Relaxed surfaces of Sr3YCa2AlSn5O18 (P21/m)

Miller indices refer to the conventional cell with roughly a = 7.5 Å, b = 9.4 Å, c = 10.5 Å, beta = 90.1°. A slab's termination, or an adsorbate's site, needn't be the most stable one. Unless it was free, the lattice is the bulk crystal's, which may come from another functional.

A (011) slab (4 Al, 8 Ca, 72 O, 20 Sn, 12 Sr and 4 Y atoms), relaxed in r2SCAN:
120
Lattice="7.5372 0 0 -0.0086 14.0531 0 0 0 28.3671" pbc="T T F"
O 1.892 0.653 7.594
O 1.863 7.402 7.666
Sr 1.86 9.927 7.807
Ca 1.885 2.974 7.943
O 0.356 12.137 8.199
O 3.416 12.053 8.162
O 0.298 4.928 8.294
O 3.433 4.857 8.273
Sn 0.089 0.078 8.432
O 5.653 13.586 8.369
Sn 3.679 14.04 8.351
Sn 3.654 6.827 8.5
O 4.1 2.08 8.578
Sn 0.08 6.934 8.573
O 4.071 8.862 8.589
Sr 5.707 10.943 8.553
O 7.248 2.13 8.681
O 7.24 8.934 8.744
O 5.645 6.282 8.761
Y 5.794 3.88 8.931
O 1.829 2.588 10.23
Ca 1.832 4.855 10.197
Sr 1.852 11.942 10.187
O 1.834 9.466 10.264
O 3.415 0.038 10.394
O 0.378 0.17 10.443
O 3.334 6.959 10.537
O 0.416 7.037 10.578
Al 0.03 2.083 10.708
Sn 3.774 2.093 10.667
Sn 3.803 9.043 10.683
Al 7.524 9.069 10.707
O 4.22 4.147 10.904
O 7.109 4.051 10.869
O 5.732 1.605 11.012
O 7.136 10.928 10.98
O 4.185 11.047 11.014
O 5.725 8.471 11.132
Sr 5.697 13.111 11.08
Ca 5.685 6.169 11.191
Y 1.822 7.179 12.417
Sr 1.864 0.079 12.457
O 1.886 4.849 12.46
O 0.387 2.151 12.634
O 1.889 11.624 12.619
O 3.395 2.158 12.733
O 0.403 8.996 12.706
O 3.365 9.003 12.775
Sn 7.532 4.158 12.949
Sn 3.784 4.199 12.981
Sn -0.001 11.033 13.018
Sn 3.773 11.059 13.072
O 7.176 6.241 13.221
O 4.155 6.257 13.211
O 4.19 13.094 13.327
O 7.129 13.085 13.325
Ca 5.704 8.174 13.433
Sr 5.699 1.166 13.475
O 5.658 3.64 13.487
O 5.658 10.446 13.668
O 1.888 6.904 14.699
Sr 1.855 2.131 14.892
Ca 1.842 9.176 14.934
O 1.888 13.71 14.88
O 0.417 4.265 15.042
O 3.355 4.256 15.04
O 0.37 11.11 15.146
O 3.391 11.093 15.156
Sn 0.01 6.317 15.349
Sn 3.773 6.291 15.295
Sn 0.014 13.192 15.419
Sn 3.762 13.151 15.386
O 4.159 1.139 15.634
O 4.181 8.347 15.592
O 7.167 1.146 15.733
O 5.656 5.726 15.748
O 7.143 8.355 15.661
Sr 5.69 3.218 15.91
Y 5.724 10.171 15.95
O 5.66 12.501 15.907
O 1.82 8.879 17.235
Ca 1.861 11.181 17.176
Sr 1.849 4.239 17.287
O 1.822 1.692 17.356
O 3.361 6.303 17.354
O 0.41 6.422 17.387
O 3.326 13.203 17.463
O 0.437 13.3 17.498
Sn 3.78 1.204 17.7
Al 7.525 1.215 17.659
Al 0.021 8.281 17.661
Sn 3.742 8.307 17.684
O 7.129 10.313 17.789
O 4.211 10.391 17.831
O 7.176 3.127 17.925
O 4.14 3.259 17.973
O 5.725 0.709 18.137
O 5.712 7.885 18.103
Sr 5.693 5.408 18.18
Ca 5.714 12.496 18.17
Y 1.752 13.471 19.437
O 0.306 8.417 19.623
O 1.901 11.068 19.606
O 0.306 1.167 19.686
O 3.455 1.217 19.789
Sr 1.839 6.407 19.814
O 3.475 8.489 19.779
Sn 7.466 10.416 19.794
Sn 7.465 3.219 19.936
Sn 3.892 10.523 19.868
Sn 3.866 3.311 20.016
O 1.893 3.764 19.998
O 7.248 12.423 20.073
O 4.113 12.493 20.094
O 7.19 5.213 20.168
O 4.13 5.297 20.206
Ca 5.669 0.323 20.424
Sr 5.686 7.423 20.56
O 5.683 9.948 20.702
O 5.662 2.644 20.773
